Relaxed structures from a DFT study of these cases:
- an O dangling bond (backed by two Hf) with added H near the interface of amorphous HfO2 on monolayer WS2
- an O dangling bond (backed by two Hf) near the interface of amorphous HfO2 on monolayer WS2

They can include metastable forms and reference structures, such as a clean host or a free molecule. Learned potentials proposed many of the starting structures, and made any amorphous part.

A periodic cell (H9Hf46O96S32W16, charge -1), relaxed in r2SCAN+rVV10:
199
Lattice="12.6808 0 0 0 10.9819 0 0 0 19.6542" pbc="T T T"
S 7.64 1.403 1.302
S 1.359 1.403 1.512
S 4.517 1.407 1.53
S 2.936 4.138 1.544
S 6.116 4.138 1.517
S 9.281 4.122 1.511
S 12.451 4.12 1.517
S 1.367 6.873 1.505
S 4.506 6.915 1.53
S 7.692 6.914 1.472
S 10.875 6.864 1.456
S 2.957 9.648 1.505
S 12.499 9.632 1.473
S 6.106 9.678 1.527
S 9.316 9.703 1.51
S 10.851 1.376 1.557
W 9.268 6.002 3.037
W 7.702 8.737 3.038
W 10.936 8.687 3.021
W 12.49 0.438 3.071
W 2.921 0.48 3.087
W 6.198 0.561 3.07
W 9.085 0.611 3.054
W 7.693 3.102 3.05
W 1.35 3.223 3.103
W 4.527 3.236 3.089
W 10.864 3.228 3.092
W 2.947 5.972 3.091
W 6.128 6.01 3.057
W 12.446 5.965 3.061
W 1.377 8.709 3.057
W 4.519 8.739 3.084
S 9.31 9.665 4.533
S 4.537 1.398 4.638
S 10.816 1.355 4.634
S 6.148 4.155 4.608
S 9.248 4.152 4.621
S 12.438 4.154 4.649
S 1.356 6.883 4.635
S 4.55 6.9 4.637
S 7.709 6.928 4.607
S 10.849 6.887 4.606
S 2.942 9.628 4.646
S 12.481 9.595 4.606
S 6.136 9.666 4.63
S 1.335 1.382 4.651
S 2.957 4.148 4.668
S 7.647 1.439 4.801
H 8.976 10.069 6.649
H 11.402 7.418 6.827
H 8.951 3.347 7.128
O 2.476 2.011 7.283
H 6.276 5.397 7.339
O 11.926 10.642 7.339
O 12.027 2.555 7.425
O 12.167 7.489 7.419
O 9.167 10.677 7.379
Hf 10.7 1.155 7.473
O 6.679 6.257 7.54
O 1.55 4.717 7.641
O 3.644 6.565 7.592
O 5.311 3.83 7.792
O 4.308 9.729 7.845
O 8.914 2.81 7.941
O 1.914 9.701 8.024
Hf 3.574 4.683 8.226
Hf 3.089 0.459 8.325
O 5.149 1.049 8.281
Hf 1.027 2.807 8.383
O 11.02 4.951 8.401
O 7.549 8.92 8.509
Hf 12.659 9.254 8.45
Hf 6.574 2.553 8.641
Hf 0.1 5.79 8.586
Hf 3.29 8.133 8.651
Hf 5.979 10.175 8.844
O 1.34 7.415 9.098
Hf 7.162 6.986 9.24
O 7.487 0.643 9.254
O 1.034 1.053 9.328
O 10.409 0.723 9.416
O 9.097 6.405 9.424
Hf 9.087 10.031 9.407
O 10.702 8.828 9.494
O 2.984 3.176 9.592
Hf 9.575 4.336 9.6
O 7.445 4.393 9.566
O 5.281 7.996 9.595
O 0.653 4.255 9.999
O 3.645 5.574 10.111
O 3.171 0.14 10.334
O 0.481 9.615 10.426
O 5.939 2.512 10.526
O 12.136 6.563 10.495
O 11.124 3.173 10.597
O 3.076 8.237 10.814
O 5.803 10.519 10.784
Hf 10.133 7.285 10.933
O 8.425 8.507 10.889
O 8.544 2.63 11.005
O 6.532 6.204 11.116
Hf 1.184 0.49 11.218
Hf 0.994 7.818 11.174
Hf 10.293 1.543 11.307
O 8.863 10.901 11.334
Hf 7.081 1.041 11.441
Hf 2.829 4.036 11.388
O 10.19 5.292 11.384
Hf 4.636 6.865 11.354
Hf 6.82 4.14 11.554
Hf 12.144 4.693 11.656
Hf 4.056 10.143 11.865
O 1.478 5.558 11.968
H 11.574 9.351 11.989
O 1.734 2.305 12.095
O 12.003 0.644 12.183
O 4.826 4.373 12.214
O 11.63 8.397 12.156
O 5.266 8.561 12.479
O 2.118 10.263 12.538
Hf 8.25 9.282 12.793
O 4.588 0.6 13.036
O 6.826 2.436 13.049
O 8.164 4.666 13.048
O 9.302 7.376 13.028
O 1.457 7.932 13.072
O 3.722 6.604 13.204
O 7.155 10.883 13.227
O 9.801 1.701 13.303
O 12.275 3.601 13.373
O 2.743 4.06 13.644
O 12.068 6.192 13.565
O 9.961 9.807 13.554
Hf 1.792 6.124 14.021
Hf 1.304 2.631 14.147
Hf 11.155 0.391 14.183
O 5.985 5.981 14.188
Hf 11.007 7.937 14.244
Hf 8.492 3.005 14.32
Hf 4.603 4.5 14.439
Hf 8.02 6.274 14.401
Hf 5.035 7.803 14.365
O 7.188 8.315 14.419
Hf 1.605 9.491 14.412
Hf 5.894 0.898 14.49
O 12.237 9.596 14.599
O 1.671 0.592 14.675
O 3.564 9.158 14.857
O 4.745 2.524 15.104
Hf 11.519 4.815 15.133
O 9.921 6.149 15.196
O 0.894 4.636 15.306
O 12.4 1.806 15.352
O 10.165 3.293 15.45
O 1.429 7.576 15.402
O 7.754 4.527 15.512
O 3.39 5.802 15.501
O 7.499 1.792 15.599
O 5.71 10.29 15.697
O 10.148 0.545 15.83
O 9.851 8.714 15.923
O 2.217 2.662 16.104
O 11.92 6.787 16.198
O 5.219 7.797 16.385
O 7.825 6.923 16.502
O 5.254 4.521 16.58
Hf 1.247 0.781 16.73
Hf 7.081 8.889 16.66
O 1.622 9.728 16.658
Hf 3.896 9.565 16.882
Hf 11.175 2.156 17.05
Hf 4.192 2.548 17.086
O 11.772 4.219 17.13
Hf 10.12 7.12 17.175
Hf 0.794 7.816 17.247
O 8.06 10.547 17.184
O 3.31 0.589 17.274
Hf 1.181 4.067 17.288
O 12.046 0.164 17.408
Hf 7.177 5.074 17.351
Hf 10.22 10.23 17.415
Hf 3.781 6.052 17.463
Hf 7.679 1.554 17.62
O 1.535 6.008 17.823
O 3.037 7.966 17.805
O 5.724 1.661 17.907
O 0.468 2.301 17.982
O 3.187 4.085 18.038
O 11.555 8.468 17.97
O 7.86 3.447 18.116
O 9.739 1.288 18.195
O 5.638 9.392 18.17
O 9.116 5.68 18.274
O 8.894 8.526 18.27
O 5.64 6.051 18.512
H 9.454 4.966 18.831
H 5.844 10.085 18.813
H 8.785 8.446 19.229
H 5.782 6.653 19.255

A periodic cell (H9Hf46O96S32W16, charge +1), relaxed in HSE06+D3(BJ):
199
Lattice="12.6808 0 0 0 10.9819 0 0 0 19.6542" pbc="T T T"
S 1.347 1.366 1.547
S 7.67 1.367 1.529
S 6.085 4.109 1.538
S 9.28 4.098 1.538
S 12.451 4.101 1.541
S 10.863 6.842 1.513
S 1.354 6.85 1.534
S 7.673 6.856 1.522
S 2.939 9.614 1.54
S 9.273 9.62 1.539
S 12.459 9.611 1.512
S 4.501 1.37 1.551
S 10.864 1.372 1.555
S 2.924 4.106 1.567
S 4.494 6.872 1.566
S 6.088 9.612 1.557
W 12.446 0.44 3.091
W 2.923 0.453 3.105
W 6.092 0.456 3.098
W 9.259 0.46 3.082
W 1.342 3.19 3.112
W 4.514 3.196 3.106
W 7.68 3.199 3.077
W 10.862 3.204 3.1
W 2.927 5.941 3.107
W 6.097 5.944 3.086
W 9.265 5.943 3.066
W 12.447 5.939 3.079
W 1.35 8.684 3.075
W 4.512 8.696 3.106
W 7.676 8.683 3.076
W 10.874 8.68 3.052
S 1.327 1.351 4.648
S 7.677 1.376 4.638
S 10.839 1.358 4.638
S 6.108 4.119 4.637
S 9.262 4.123 4.632
S 12.441 4.127 4.648
S 1.342 6.861 4.641
S 4.522 6.858 4.647
S 7.688 6.859 4.625
S 10.845 6.856 4.604
S 2.918 9.598 4.648
S 9.28 9.578 4.587
S 12.448 9.578 4.612
S 4.511 1.366 4.657
S 2.935 4.112 4.663
S 6.108 9.603 4.652
H 9.027 10.08 6.704
H 11.272 7.441 6.965
H 8.997 3.375 7.153
O 2.468 2.019 7.27
O 11.883 10.631 7.316
O 12.035 2.556 7.385
H 6.273 5.404 7.423
O 12.12 7.513 7.412
O 9.137 10.749 7.383
O 6.711 6.259 7.544
Hf 10.708 1.169 7.566
O 1.556 4.742 7.64
O 3.634 6.583 7.621
O 5.303 3.861 7.818
O 4.296 9.768 7.836
O 8.932 2.798 7.928
O 1.895 9.735 7.997
Hf 3.074 0.485 8.332
O 5.149 1.071 8.276
Hf 3.568 4.708 8.283
Hf 1.023 2.834 8.376
O 10.981 4.992 8.367
O 7.548 8.955 8.514
Hf 12.645 9.27 8.451
Hf 0.078 5.802 8.587
Hf 3.264 8.179 8.628
Hf 6.56 2.575 8.678
Hf 5.966 10.203 8.851
O 1.311 7.454 9.07
Hf 7.164 7.022 9.244
O 7.479 0.662 9.274
O 1.025 1.081 9.326
Hf 9.076 10.046 9.438
O 10.434 0.708 9.468
O 9.08 6.423 9.45
O 10.687 8.838 9.489
O 2.936 3.208 9.615
O 7.467 4.367 9.578
Hf 9.586 4.364 9.61
O 5.28 8.036 9.576
O 0.55 4.271 9.932
O 3.683 5.551 10.168
O 3.157 0.162 10.339
O 0.471 9.64 10.419
O 5.931 2.525 10.547
O 12.152 6.581 10.505
O 11.091 3.181 10.612
O 3.066 8.258 10.768
O 5.789 10.532 10.786
Hf 10.143 7.299 10.94
O 8.43 8.524 10.902
O 8.53 2.625 11.053
O 6.5 6.202 11.089
Hf 1.181 0.515 11.218
Hf 0.993 7.854 11.16
Hf 4.634 6.939 11.325
Hf 10.283 1.559 11.35
O 10.211 5.313 11.379
O 8.859 10.912 11.351
Hf 7.071 1.048 11.459
Hf 2.918 4.014 11.459
Hf 6.835 4.143 11.572
Hf 12.161 4.694 11.655
Hf 4.052 10.19 11.88
O 1.497 5.485 11.968
H 11.577 9.361 12.007
O 1.754 2.311 12.115
O 12.009 0.663 12.204
O 11.641 8.41 12.158
O 4.866 4.285 12.287
O 5.222 8.585 12.499
O 2.109 10.268 12.529
Hf 8.27 9.295 12.808
O 4.599 0.656 13.019
O 9.312 7.394 13.037
O 6.849 2.438 13.069
O 8.173 4.686 13.061
O 1.487 7.915 13.05
O 3.741 6.572 13.164
O 7.145 10.875 13.224
O 9.819 1.705 13.335
O 12.286 3.606 13.382
O 12.087 6.194 13.569
O 9.98 9.815 13.565
O 2.769 4.049 13.683
Hf 1.81 6.112 14.005
Hf 11.177 0.387 14.196
Hf 1.312 2.63 14.159
O 6 5.978 14.208
Hf 11.024 7.937 14.24
Hf 8.521 3.033 14.309
Hf 8.03 6.29 14.42
Hf 5.018 7.775 14.362
O 7.181 8.321 14.417
Hf 1.615 9.482 14.402
Hf 5.903 0.915 14.478
Hf 4.63 4.487 14.459
O 12.253 9.592 14.597
O 1.669 0.581 14.687
O 3.576 9.163 14.852
Hf 11.542 4.822 15.134
O 4.767 2.52 15.15
O 9.938 6.165 15.197
O 0.915 4.628 15.311
O 12.415 1.806 15.369
O 1.438 7.572 15.383
O 10.18 3.307 15.462
O 7.774 4.54 15.531
O 3.435 5.841 15.485
O 7.516 1.808 15.571
O 5.72 10.326 15.707
O 10.163 0.556 15.847
O 9.885 8.725 15.934
O 2.232 2.643 16.12
O 11.937 6.773 16.203
O 5.229 7.832 16.387
O 7.827 6.949 16.515
O 5.263 4.526 16.616
Hf 7.067 8.918 16.633
Hf 1.26 0.772 16.736
O 1.639 9.718 16.655
Hf 3.894 9.553 16.874
Hf 11.196 2.156 17.053
Hf 4.211 2.515 17.117
O 11.795 4.208 17.136
Hf 10.144 7.127 17.169
Hf 0.816 7.801 17.23
O 8.066 10.549 17.226
O 3.316 0.582 17.311
Hf 1.195 4.051 17.288
O 12.054 0.167 17.433
Hf 7.18 5.089 17.357
Hf 10.238 10.231 17.409
Hf 7.717 1.582 17.546
Hf 3.783 6.035 17.459
O 1.563 5.993 17.824
O 3.051 7.956 17.814
O 5.771 1.634 17.939
O 0.485 2.292 17.999
O 11.592 8.447 17.982
O 3.201 4.066 18.05
O 9.737 1.313 18.208
O 7.828 3.462 18.16
O 5.638 9.451 18.175
O 9.136 5.686 18.282
O 8.951 8.532 18.292
O 5.638 6.087 18.535
H 5.834 10.289 18.606
H 9.483 4.907 18.723
H 5.799 6.821 19.131
H 8.828 8.396 19.233

A periodic cell (H9Hf46O96S32W16, net moment 1 μB), relaxed in HSE06+D3(BJ):
199
Lattice="12.6808 0 0 0 10.9819 0 0 0 19.6542" pbc="T T T"
S 1.292 1.325 1.53
S 4.443 1.33 1.531
S 7.614 1.327 1.508
S 10.807 1.333 1.534
S 2.865 4.066 1.545
S 6.028 4.07 1.516
S 9.222 4.063 1.514
S 12.396 4.064 1.519
S 1.296 6.816 1.515
S 4.438 6.83 1.544
S 7.617 6.82 1.505
S 10.806 6.808 1.494
S 2.881 9.576 1.524
S 6.03 9.57 1.538
S 9.212 9.577 1.528
S 12.401 9.573 1.496
W 9.209 5.905 3.046
W 10.818 8.641 3.038
W 2.866 0.414 3.089
W 6.035 0.416 3.078
W 9.201 0.422 3.062
W 12.391 0.402 3.073
W 1.285 3.151 3.092
W 4.457 3.157 3.084
W 7.623 3.16 3.054
W 10.806 3.169 3.075
W 2.87 5.902 3.084
W 6.04 5.904 3.065
W 12.39 5.902 3.059
W 1.293 8.647 3.06
W 7.617 8.642 3.062
W 4.454 8.655 3.088
S 1.271 1.314 4.633
S 4.455 1.329 4.638
S 7.62 1.339 4.617
S 10.783 1.326 4.612
S 2.878 4.073 4.641
S 6.051 4.078 4.616
S 9.205 4.085 4.608
S 12.384 4.09 4.626
S 1.285 6.821 4.621
S 4.464 6.816 4.628
S 7.631 6.817 4.607
S 10.789 6.816 4.588
S 9.222 9.541 4.571
S 12.39 9.544 4.597
S 2.863 9.558 4.632
S 6.048 9.564 4.635
H 8.966 10.092 6.676
H 11.238 7.468 6.978
H 8.921 3.432 7.128
O 2.421 2.017 7.235
O 12.002 2.583 7.346
O 11.858 10.678 7.274
O 9.094 10.772 7.34
H 6.26 5.452 7.429
O 12.114 7.548 7.365
Hf 10.665 1.201 7.511
O 6.689 6.314 7.54
O 1.561 4.769 7.615
O 3.595 6.639 7.64
O 5.285 3.903 7.793
O 4.268 9.814 7.839
O 8.869 2.852 7.9
O 1.875 9.795 7.971
O 5.121 1.115 8.274
Hf 0.991 2.857 8.348
Hf 3.558 4.752 8.289
O 10.967 5.046 8.312
Hf 3.047 0.535 8.354
Hf 12.626 9.315 8.423
O 7.522 8.982 8.511
Hf 0.074 5.841 8.555
Hf 3.224 8.237 8.644
Hf 6.537 2.617 8.673
Hf 5.939 10.229 8.852
O 1.269 7.526 9.065
O 7.438 0.695 9.254
Hf 7.162 7.035 9.264
O 10.361 0.758 9.397
O 1.014 1.149 9.355
O 9.085 6.481 9.428
O 10.684 8.881 9.422
Hf 9.056 10.071 9.409
O 2.93 3.236 9.582
O 7.438 4.457 9.562
Hf 9.575 4.457 9.579
O 5.264 8.077 9.577
O 0.507 4.274 9.874
O 3.706 5.559 10.179
O 3.119 0.183 10.358
O 12.182 6.557 10.448
O 0.463 9.703 10.367
O 5.893 2.578 10.535
O 11.039 3.237 10.568
O 3.038 8.295 10.773
O 5.74 10.566 10.782
Hf 10.206 7.387 10.942
O 8.456 8.57 10.885
O 8.455 2.683 11.014
O 6.479 6.249 11.117
Hf 0.879 7.945 11.178
Hf 1.109 0.545 11.262
Hf 10.212 1.604 11.275
Hf 4.602 6.99 11.318
O 8.803 10.963 11.313
Hf 7.018 1.08 11.444
O 10.234 5.38 11.367
Hf 2.97 3.993 11.461
Hf 6.846 4.181 11.57
Hf 12.168 4.686 11.615
Hf 3.999 10.212 11.883
O 11.876 0.678 11.98
O 1.506 5.393 11.971
O 1.802 2.346 12.086
O 11.66 8.264 12.129
O 4.9 4.262 12.316
O 5.187 8.621 12.509
O 2.041 10.231 12.555
Hf 8.314 9.355 12.787
O 4.582 0.671 13.025
O 9.302 7.438 13.016
O 1.546 7.838 13.044
O 6.864 2.456 13.068
O 8.201 4.707 13.056
O 3.795 6.537 13.184
O 7.132 10.892 13.201
O 9.849 1.768 13.283
O 12.295 3.602 13.38
O 10.019 9.885 13.508
O 2.807 4.051 13.688
O 12.212 6.178 13.7
H 1.248 0.548 14.015
Hf 1.806 6.037 13.993
Hf 11.304 0.459 14.055
Hf 1.305 2.683 14.139
Hf 11.072 8 14.054
O 6.058 5.977 14.245
Hf 8.563 3.041 14.284
Hf 8.093 6.315 14.415
Hf 5.074 7.769 14.351
O 7.212 8.343 14.41
Hf 1.635 9.307 14.437
Hf 5.913 0.918 14.465
Hf 4.664 4.497 14.463
O 12.314 9.642 14.529
O 1.951 0.467 14.762
O 3.584 9.069 14.887
O 4.801 2.524 15.156
Hf 11.579 4.821 15.214
O 10.036 6.219 15.161
O 0.953 4.557 15.338
O 12.565 1.707 15.42
O 1.351 7.484 15.416
O 7.546 1.823 15.543
O 10.24 3.276 15.461
O 7.883 4.563 15.536
O 3.44 5.808 15.514
O 5.709 10.316 15.675
O 10.294 0.552 15.775
O 10.015 8.721 15.865
O 2.286 2.586 16.138
O 5.272 7.82 16.393
O 12.01 6.488 16.537
O 7.886 6.971 16.499
O 5.327 4.522 16.616
Hf 7.088 8.925 16.602
O 1.65 9.646 16.681
Hf 1.304 0.725 16.816
Hf 3.917 9.502 16.887
Hf 11.25 2.085 17.04
Hf 4.252 2.459 17.114
Hf 10.2 7.141 17.138
O 8.117 10.553 17.106
O 11.875 4.048 17.176
Hf 1.263 3.975 17.32
Hf 7.236 5.093 17.342
Hf 0.849 7.704 17.305
Hf 10.295 10.211 17.305
O 3.356 0.526 17.357
O 12.098 0.15 17.491
Hf 7.764 1.578 17.506
Hf 3.837 5.978 17.474
O 3.092 7.903 17.836
O 5.823 1.561 17.928
O 1.674 5.905 17.898
O 11.646 8.475 17.949
O 0.619 2.217 18.084
O 3.293 3.992 18.073
O 9.755 1.293 18.168
O 7.835 3.453 18.155
O 9.198 5.677 18.247
O 8.999 8.565 18.25
O 5.678 9.502 18.158
O 5.703 6.089 18.543
H 5.837 10.4 18.477
H 9.57 4.897 18.663
H 5.866 6.854 19.098
H 8.913 8.514 19.203

A periodic cell (H9Hf46O96S32W16, charge -1), relaxed in HSE06+D3(BJ):
199
Lattice="12.6808 0 0 0 10.9819 0 0 0 19.6542" pbc="T T T"
S 1.291 1.266 1.535
S 4.442 1.27 1.536
S 7.614 1.267 1.512
S 10.808 1.273 1.537
S 6.025 4.013 1.518
S 9.222 4.007 1.516
S 12.397 4.007 1.525
S 1.296 6.758 1.526
S 7.617 6.761 1.51
S 10.808 6.751 1.502
S 2.879 9.515 1.533
S 6.028 9.507 1.544
S 9.211 9.514 1.536
S 12.401 9.513 1.505
S 2.863 4.008 1.553
S 4.435 6.769 1.55
W 10.818 8.582 3.047
W 12.391 0.343 3.079
W 2.865 0.355 3.096
W 6.034 0.356 3.082
W 9.201 0.363 3.067
W 1.284 3.091 3.099
W 4.455 3.098 3.089
W 7.622 3.102 3.056
W 10.805 3.111 3.078
W 2.869 5.842 3.095
W 6.04 5.845 3.07
W 9.209 5.848 3.051
W 12.389 5.843 3.069
W 1.291 8.588 3.071
W 4.453 8.593 3.096
W 7.616 8.582 3.069
S 1.27 1.255 4.642
S 4.455 1.27 4.643
S 7.619 1.281 4.62
S 10.783 1.269 4.614
S 2.877 4.012 4.649
S 6.051 4.019 4.62
S 9.204 4.026 4.611
S 12.382 4.029 4.633
S 1.284 6.762 4.633
S 4.465 6.755 4.637
S 7.631 6.757 4.613
S 10.789 6.757 4.599
S 2.863 9.499 4.641
S 6.047 9.505 4.641
S 9.22 9.483 4.578
S 12.388 9.488 4.609
H 8.959 10.063 6.68
H 8.89 3.444 7.136
H 11.194 7.473 7.074
O 2.398 1.998 7.251
O 11.87 10.66 7.305
O 9.091 10.757 7.327
O 12.004 2.567 7.359
H 6.262 5.447 7.432
O 12.093 7.545 7.4
Hf 10.671 1.179 7.505
O 6.699 6.307 7.528
O 1.554 4.757 7.629
O 3.59 6.634 7.621
O 5.282 3.898 7.791
O 4.267 9.798 7.824
O 8.839 2.861 7.905
O 1.875 9.778 7.976
O 5.111 1.109 8.264
Hf 3.556 4.75 8.297
O 10.962 5.033 8.308
Hf 3.042 0.513 8.36
Hf 0.987 2.842 8.387
O 7.526 8.969 8.505
Hf 12.635 9.301 8.477
Hf 0.07 5.828 8.571
Hf 3.228 8.222 8.648
Hf 6.532 2.611 8.688
Hf 5.942 10.219 8.831
O 1.282 7.501 9.066
O 7.417 0.697 9.237
Hf 7.164 7.011 9.268
O 10.31 0.773 9.375
O 0.991 1.143 9.399
O 9.099 6.496 9.423
O 10.685 8.904 9.442
Hf 9.039 10.073 9.417
O 2.921 3.257 9.588
O 7.425 4.496 9.566
Hf 9.571 4.468 9.586
O 5.269 8.057 9.562
O 0.504 4.269 9.906
O 3.72 5.576 10.173
O 3.122 0.173 10.343
O 12.166 6.555 10.442
O 0.519 9.665 10.407
O 5.863 2.591 10.537
O 11.015 3.244 10.575
O 3.053 8.3 10.777
O 5.76 10.52 10.761
O 8.461 8.577 10.893
O 8.401 2.691 10.996
Hf 10.209 7.397 10.958
O 6.49 6.266 11.136
Hf 0.901 7.887 11.211
Hf 1.056 0.549 11.324
Hf 10.159 1.61 11.255
Hf 4.61 7.002 11.328
O 8.747 10.978 11.309
O 10.227 5.386 11.378
Hf 6.946 1.08 11.474
Hf 2.952 4.022 11.477
Hf 6.842 4.191 11.579
Hf 12.161 4.683 11.649
O 11.751 0.552 11.849
Hf 4.008 10.234 11.868
O 1.506 5.476 11.958
O 1.862 2.345 12.059
O 11.672 8.258 12.13
O 4.892 4.282 12.317
O 5.175 8.632 12.528
O 2.109 10.325 12.59
Hf 8.331 9.38 12.797
O 4.726 0.739 12.903
O 9.316 7.461 13.026
O 6.872 2.492 13.077
O 8.207 4.729 13.052
O 1.557 7.927 13.068
O 3.786 6.54 13.181
O 7.175 10.922 13.249
H 0.461 1.032 13.348
O 9.869 1.81 13.267
O 12.343 3.588 13.37
O 10.037 9.911 13.496
O 2.788 4.058 13.692
O 12.227 6.182 13.683
Hf 11.342 0.508 14.016
Hf 1.793 6.092 14.009
Hf 11.103 8.026 14.057
Hf 1.382 2.523 14.159
O 6.058 5.985 14.244
Hf 8.58 3.072 14.282
Hf 8.101 6.338 14.412
Hf 5.053 7.769 14.366
O 7.209 8.363 14.413
Hf 5.926 0.954 14.478
Hf 4.644 4.513 14.454
Hf 1.654 9.494 14.457
O 12.312 9.681 14.523
O 1.99 0.53 14.889
O 3.589 9.081 14.912
O 10.049 6.216 15.15
O 4.796 2.542 15.161
Hf 11.614 4.812 15.2
O 12.564 1.785 15.442
O 0.976 4.594 15.356
O 1.353 7.565 15.411
O 7.554 1.853 15.535
O 10.242 3.298 15.464
O 7.889 4.585 15.534
O 3.463 5.864 15.513
O 10.331 0.572 15.747
O 5.7 10.36 15.687
O 10.016 8.732 15.844
O 2.331 2.64 16.182
O 5.296 7.848 16.403
O 12.021 6.523 16.507
O 7.898 6.988 16.492
O 5.334 4.538 16.627
Hf 7.107 8.949 16.584
O 1.683 9.678 16.74
Hf 1.363 0.749 16.829
Hf 3.933 9.54 16.902
Hf 11.286 2.108 17.047
Hf 4.269 2.499 17.141
Hf 10.212 7.155 17.115
O 8.133 10.584 17.068
O 11.872 4.089 17.185
Hf 1.269 4.016 17.32
Hf 7.246 5.115 17.335
Hf 0.863 7.739 17.286
Hf 10.322 10.238 17.27
O 3.394 0.564 17.445
O 12.117 0.174 17.492
Hf 7.791 1.602 17.495
Hf 3.851 6.011 17.48
O 5.859 1.598 17.944
O 1.687 5.947 17.9
O 3.131 7.931 17.86
O 11.646 8.497 17.933
O 0.615 2.266 18.092
O 3.312 4.039 18.105
O 9.769 1.3 18.161
O 7.865 3.482 18.15
O 9 8.593 18.222
O 5.713 9.532 18.163
O 9.209 5.71 18.256
H 5.872 10.438 18.461
H 9.589 4.909 18.622
O 5.725 6.128 18.551
H 5.893 6.945 19.025
H 8.917 8.544 19.175
